Relaxed structures from a DFT study of Mo(CH3)Cl4 adsorbed on Mo(111)

They can include metastable forms and reference structures, such as a clean host or a free molecule. Learned potentials proposed many of the starting structures, and made any amorphous part.

A slab (CCl4H3Mo85), relaxed in rev-vdW-DF2 with the first 42 atoms held:
93
Lattice="11.7814 0 0 -5.8907 10.203 0 0 0 27.5" pbc="T T F"
Mo 9.257 0.486 6
Mo 1.683 1.943 6
Mo 5.891 3.401 6
Mo -1.683 4.859 6
Mo 2.525 6.316 6
Mo 6.732 7.774 6
Mo -0.841 9.231 6
Mo 6.732 0.972 6.909
Mo -0.841 2.429 6.909
Mo 3.366 3.887 6.909
Mo 7.574 5.344 6.909
Mo 0 6.802 6.909
Mo 4.208 8.26 6.909
Mo -3.366 9.717 6.909
Mo 0 0 7.818
Mo 4.208 1.458 7.818
Mo 8.415 2.915 7.818
Mo 0.842 4.373 7.818
Mo 5.049 5.83 7.818
Mo -2.525 7.288 7.818
Mo 1.683 8.745 7.818
Mo 9.257 0.486 8.727
Mo 1.683 1.943 8.727
Mo 5.891 3.401 8.727
Mo -1.683 4.859 8.727
Mo 2.525 6.316 8.727
Mo 6.732 7.774 8.727
Mo -0.841 9.231 8.727
Mo 6.732 0.972 9.636
Mo -0.841 2.429 9.636
Mo 3.366 3.887 9.636
Mo 7.574 5.344 9.636
Mo 0 6.802 9.636
Mo 4.208 8.26 9.636
Mo -3.366 9.717 9.636
Mo 0 0 10.545
Mo 4.208 1.458 10.545
Mo 8.415 2.915 10.545
Mo 0.842 4.373 10.545
Mo 5.049 5.83 10.545
Mo -2.525 7.288 10.545
Mo 1.683 8.745 10.545
Mo 5.898 3.402 11.447
Mo 9.254 0.491 11.473
Mo 1.683 1.945 11.471
Mo -1.694 4.855 11.467
Mo 2.527 6.315 11.468
Mo 6.738 7.773 11.479
Mo -0.839 9.23 11.469
Mo 6.717 0.98 12.369
Mo -0.838 2.427 12.378
Mo 3.372 3.88 12.371
Mo 7.547 5.338 12.374
Mo 0.002 6.805 12.386
Mo 4.215 8.25 12.381
Mo -3.366 9.711 12.39
Mo 4.207 1.466 13.286
Mo 8.381 2.92 13.331
Mo 0.855 4.379 13.286
Mo 5.049 5.812 13.299
Mo -2.531 7.275 13.301
Mo 1.673 8.754 13.3
Mo 5.892 10.196 13.306
Mo 9.255 0.49 14.169
Mo 1.697 1.953 14.225
Mo 5.843 3.406 14.215
Mo -1.717 4.838 14.169
Mo 2.552 6.308 14.224
Mo -0.857 9.265 14.237
Mo 6.725 7.74 14.259
Mo -0.824 2.427 14.986
Mo -0.005 6.803 14.995
Mo 4.196 8.265 15.004
Mo -3.366 9.707 15.024
Mo 6.716 0.941 15.085
Mo 7.603 5.366 15.13
Mo 3.303 3.886 15.157
Mo -5.887 10.199 15.745
Mo 0.726 4.399 15.785
Mo -2.448 7.296 15.804
Mo 1.742 8.756 15.794
Mo 4.198 1.408 15.921
Mo 8.354 2.881 15.876
Mo 5.038 5.824 15.93
Mo 5.842 3.449 16.673
Cl 7.79 0.557 17.375
Cl 2.324 4.069 17.531
Cl -3.129 5.574 17.454
C 5.464 5.31 18.073
H 5.905 6.335 18.058
Cl 4.75 1.835 18.254
H 4.501 5.337 18.607
H 6.182 4.73 18.691

A slab (CCl4H3Mo85), relaxed in rev-vdW-DF2 with the first 42 atoms held:
93
Lattice="11.7814 0 0 -5.8907 10.203 0 0 0 27.5" pbc="T T F"
Mo 9.257 0.486 6
Mo 1.683 1.943 6
Mo 5.891 3.401 6
Mo -1.683 4.859 6
Mo 2.525 6.316 6
Mo 6.732 7.774 6
Mo -0.841 9.231 6
Mo 6.732 0.972 6.909
Mo -0.841 2.429 6.909
Mo 3.366 3.887 6.909
Mo 7.574 5.344 6.909
Mo 0 6.802 6.909
Mo 4.208 8.26 6.909
Mo -3.366 9.717 6.909
Mo 0 0 7.818
Mo 4.208 1.458 7.818
Mo 8.415 2.915 7.818
Mo 0.842 4.373 7.818
Mo 5.049 5.83 7.818
Mo -2.525 7.288 7.818
Mo 1.683 8.745 7.818
Mo 9.257 0.486 8.727
Mo 1.683 1.943 8.727
Mo 5.891 3.401 8.727
Mo -1.683 4.859 8.727
Mo 2.525 6.316 8.727
Mo 6.732 7.774 8.727
Mo -0.841 9.231 8.727
Mo 6.732 0.972 9.636
Mo -0.841 2.429 9.636
Mo 3.366 3.887 9.636
Mo 7.574 5.344 9.636
Mo 0 6.802 9.636
Mo 4.208 8.26 9.636
Mo -3.366 9.717 9.636
Mo 0 0 10.545
Mo 4.208 1.458 10.545
Mo 8.415 2.915 10.545
Mo 0.842 4.373 10.545
Mo 5.049 5.83 10.545
Mo -2.525 7.288 10.545
Mo 1.683 8.745 10.545
Mo 9.261 0.492 11.461
Mo 1.688 1.944 11.471
Mo 5.888 3.395 11.472
Mo -1.68 4.862 11.481
Mo 2.518 6.305 11.469
Mo 6.74 7.776 11.464
Mo -0.852 9.231 11.471
Mo 6.739 0.961 12.363
Mo -0.843 2.427 12.394
Mo 3.356 3.876 12.391
Mo 7.575 5.345 12.379
Mo 0.008 6.8 12.382
Mo 4.199 8.256 12.361
Mo -3.355 9.718 12.387
Mo 0.027 0.01 13.296
Mo 4.208 1.429 13.325
Mo 8.404 2.902 13.302
Mo 0.816 4.381 13.317
Mo 5.037 5.824 13.286
Mo -2.511 7.307 13.335
Mo 1.679 8.739 13.252
Mo 9.245 0.471 14.228
Mo 5.876 3.394 14.21
Mo -1.714 4.885 14.246
Mo 6.706 7.771 14.163
Mo -0.811 9.215 14.231
Mo 1.672 1.944 14.267
Mo 2.487 6.325 14.255
Mo -0.874 2.425 15.027
Mo 3.35 3.895 15.016
Mo 7.54 5.337 15.003
Mo 4.223 8.257 14.978
Mo 6.772 0.934 15.075
Mo 0.007 6.813 15.133
Mo -3.358 9.736 15.14
Mo 5.037 5.82 15.733
Mo 4.174 1.497 15.838
Mo 8.432 2.931 15.767
Mo 0.838 4.315 15.777
Mo 5.846 10.159 15.788
Mo -2.647 7.309 15.853
Mo 1.851 8.721 15.891
Mo -0.637 9.279 16.875
Cl -4.371 9.009 17.364
Cl 6.059 1.445 17.456
Cl -0.897 6.829 17.533
Cl 1.595 8.808 18.242
H 3.586 0.294 18.803
C -1.632 9.626 18.825
H -2.215 8.748 19.136
H -0.841 9.808 19.569

A slab (CCl4H3Mo85), relaxed in rev-vdW-DF2 with the first 42 atoms held:
93
Lattice="11.7814 0 0 -5.8907 10.203 0 0 0 27.5" pbc="T T F"
Mo 9.257 0.486 6
Mo 1.683 1.943 6
Mo 5.891 3.401 6
Mo -1.683 4.859 6
Mo 2.525 6.316 6
Mo 6.732 7.774 6
Mo -0.841 9.231 6
Mo 6.732 0.972 6.909
Mo -0.841 2.429 6.909
Mo 3.366 3.887 6.909
Mo 7.574 5.344 6.909
Mo 0 6.802 6.909
Mo 4.208 8.26 6.909
Mo -3.366 9.717 6.909
Mo 0 0 7.818
Mo 4.208 1.458 7.818
Mo 8.415 2.915 7.818
Mo 0.842 4.373 7.818
Mo 5.049 5.83 7.818
Mo -2.525 7.288 7.818
Mo 1.683 8.745 7.818
Mo 9.257 0.486 8.727
Mo 1.683 1.943 8.727
Mo 5.891 3.401 8.727
Mo -1.683 4.859 8.727
Mo 2.525 6.316 8.727
Mo 6.732 7.774 8.727
Mo -0.841 9.231 8.727
Mo 6.732 0.972 9.636
Mo -0.841 2.429 9.636
Mo 3.366 3.887 9.636
Mo 7.574 5.344 9.636
Mo 0 6.802 9.636
Mo 4.208 8.26 9.636
Mo -3.366 9.717 9.636
Mo 0 0 10.545
Mo 4.208 1.458 10.545
Mo 8.415 2.915 10.545
Mo 0.842 4.373 10.545
Mo 5.049 5.83 10.545
Mo -2.525 7.288 10.545
Mo 1.683 8.745 10.545
Mo 9.252 0.488 11.472
Mo 1.68 1.944 11.465
Mo 5.901 3.4 11.465
Mo -1.687 4.855 11.471
Mo 2.521 6.321 11.467
Mo 6.742 7.775 11.465
Mo -0.837 9.223 11.469
Mo 6.719 0.965 12.37
Mo -0.846 2.425 12.383
Mo 3.365 3.883 12.398
Mo 7.562 5.344 12.367
Mo -0.005 6.804 12.389
Mo 4.205 8.251 12.385
Mo -3.369 9.713 12.389
Mo 4.217 1.447 13.248
Mo 5.058 5.832 13.249
Mo 8.38 2.916 13.323
Mo 0.856 4.375 13.29
Mo -2.546 7.267 13.308
Mo 1.665 8.764 13.305
Mo 5.893 10.195 13.293
Mo 9.244 0.5 14.219
Mo 5.88 3.397 14.2
Mo -1.699 4.83 14.217
Mo 1.692 1.945 14.253
Mo 2.538 6.325 14.263
Mo 6.705 7.747 14.263
Mo -0.876 9.252 14.267
Mo -0.831 2.427 14.999
Mo 3.393 3.88 15.045
Mo -0.015 6.798 15.006
Mo 4.193 8.274 15.017
Mo -3.381 9.699 15.022
Mo 6.686 0.984 15.111
Mo 7.533 5.333 15.109
Mo 11.774 0.003 15.735
Mo 0.827 4.383 15.734
Mo 4.934 5.872 15.849
Mo -2.502 7.294 15.765
Mo 1.666 8.706 15.759
Mo 4.087 1.446 15.854
Mo 8.471 2.9 15.873
Mo 6.086 3.36 17.209
Cl 7.454 1.194 17.462
Cl 8.156 4.866 17.463
Cl 4.204 1.99 18.154
Cl 4.856 5.331 18.154
H 7.77 3.045 19.447
C 6.691 3.238 19.375
H 6.154 2.418 19.868
H 6.468 4.184 19.883

A slab (CCl4H3Mo85), relaxed in rev-vdW-DF2 with the first 42 atoms held:
93
Lattice="11.7814 0 0 -5.8907 10.203 0 0 0 27.5" pbc="T T F"
Mo 9.257 0.486 6
Mo 1.683 1.943 6
Mo 5.891 3.401 6
Mo -1.683 4.859 6
Mo 2.525 6.316 6
Mo 6.732 7.774 6
Mo -0.841 9.231 6
Mo 6.732 0.972 6.909
Mo -0.841 2.429 6.909
Mo 3.366 3.887 6.909
Mo 7.574 5.344 6.909
Mo 0 6.802 6.909
Mo 4.208 8.26 6.909
Mo -3.366 9.717 6.909
Mo 0 0 7.818
Mo 4.208 1.458 7.818
Mo 8.415 2.915 7.818
Mo 0.842 4.373 7.818
Mo 5.049 5.83 7.818
Mo -2.525 7.288 7.818
Mo 1.683 8.745 7.818
Mo 9.257 0.486 8.727
Mo 1.683 1.943 8.727
Mo 5.891 3.401 8.727
Mo -1.683 4.859 8.727
Mo 2.525 6.316 8.727
Mo 6.732 7.774 8.727
Mo -0.841 9.231 8.727
Mo 6.732 0.972 9.636
Mo -0.841 2.429 9.636
Mo 3.366 3.887 9.636
Mo 7.574 5.344 9.636
Mo 0 6.802 9.636
Mo 4.208 8.26 9.636
Mo -3.366 9.717 9.636
Mo 0 0 10.545
Mo 4.208 1.458 10.545
Mo 8.415 2.915 10.545
Mo 0.842 4.373 10.545
Mo 5.049 5.83 10.545
Mo -2.525 7.288 10.545
Mo 1.683 8.745 10.545
Mo 6.724 7.772 11.446
Mo 9.257 0.481 11.473
Mo 1.683 1.943 11.471
Mo 5.89 3.408 11.46
Mo -1.685 4.861 11.473
Mo 2.523 6.32 11.477
Mo -0.843 9.227 11.468
Mo 6.74 0.962 12.373
Mo -0.844 2.429 12.395
Mo 3.36 3.883 12.376
Mo 7.582 5.365 12.372
Mo -0.005 6.795 12.387
Mo 4.207 8.262 12.382
Mo -3.378 9.704 12.374
Mo 4.199 1.433 13.278
Mo 8.41 2.927 13.295
Mo 0.829 4.37 13.309
Mo 5.058 5.852 13.311
Mo -2.547 7.296 13.3
Mo 1.692 8.743 13.316
Mo -5.882 10.194 13.283
Mo 5.884 3.417 14.138
Mo 1.677 1.916 14.232
Mo 2.535 6.302 14.223
Mo 6.738 7.8 14.228
Mo -0.864 9.199 14.209
Mo 9.316 0.474 14.265
Mo -1.706 4.875 14.252
Mo 6.735 0.975 14.977
Mo -0.863 2.447 15.026
Mo 3.367 3.858 14.988
Mo -0.007 6.796 15.017
Mo 7.587 5.332 15.093
Mo 4.144 8.243 15.124
Mo -3.312 9.733 15.157
Mo 0.815 4.371 15.748
Mo 4.292 1.525 15.779
Mo 8.331 2.869 15.79
Mo 1.618 8.753 15.783
Mo -0.017 0.045 15.902
Mo 5.094 5.733 15.855
Mo -2.542 7.297 15.958
Mo 6.636 7.865 16.678
Cl 6.956 4.323 17.364
Cl 3.391 0.149 17.521
Cl 4.17 7.312 17.586
C 6.049 9.826 18.047
H 0.75 0.555 18.168
Cl -3.291 7.147 18.263
H 4.992 10.021 18.31
H 6.451 9.118 18.794
